Relaxed crystal structures

Rb2PtSb2 (Cmcm), relaxed in r2SCAN+rVV10:
{"group": "Cmcm", "cell": {"a": 7.168, "b": 14.688, "c": 6.63}, "sites": [["Pt", "4a", 0, 0, 0], ["Sb", "8g", 0.196, 0.1049, 0.25], ["Rb", "4c", 0, 0.4006, 0.25], ["Rb", "4c", 0, 0.8039, 0.25]]}

RbKPtBi2 (Cmcm), relaxed in r2SCAN+rVV10:
{"group": "Cmcm", "cell": {"a": 7.198, "b": 14.334, "c": 6.697}, "sites": [["Pt", "4a", 0, 0, 0], ["Bi", "8g", 0.2074, 0.1105, 0.25], ["Rb", "4c", 0, 0.3927, 0.25], ["K", "4c", 0, 0.8121, 0.25]]}

RbPtSb (P21/c), relaxed in r2SCAN+rVV10:
{"group": "P2_1/c", "cell": {"a": 7.878, "b": 7.158, "c": 8.236, "beta": 127.78}, "sites": [["Rb", "4e", 0.3176, 0.8702, 0.7191], ["Pt", "4e", 0.0859, 0.1145, 0.9207], ["Sb", "4e", 0.2117, 0.1327, 0.2936]]}

RbTlPt3Se4 (Cm), relaxed in r2SCAN+rVV10:
{"group": "Cm", "cell": {"a": 6.58, "b": 11.208, "c": 6.685, "beta": 110.57}, "sites": [["Pt", "2a", 0.5, 0, 0], ["Pt", "4b", 0.249, 0.2508, 0.0059], ["Se", "4b", 0.0892, 0.3343, 0.2602], ["Se", "4b", 0.9046, 0.3289, 0.75], ["Rb", "2a", 0.1152, 0, 0.3168], ["Tl", "2a", 0.8319, 0, 0.7538]]}

Rb3PtSb (Cmcm), relaxed in r2SCAN+rVV10:
{"group": "Cmcm", "cell": {"a": 12.433, "b": 8.773, "c": 7.212}, "sites": [["Rb", "4c", 0, 0.3441, 0.25], ["Rb", "8g", 0.2136, 0.0699, 0.25], ["Pt", "4a", 0, 0, 0], ["Sb", "4c", 0, 0.7786, 0.25]]}
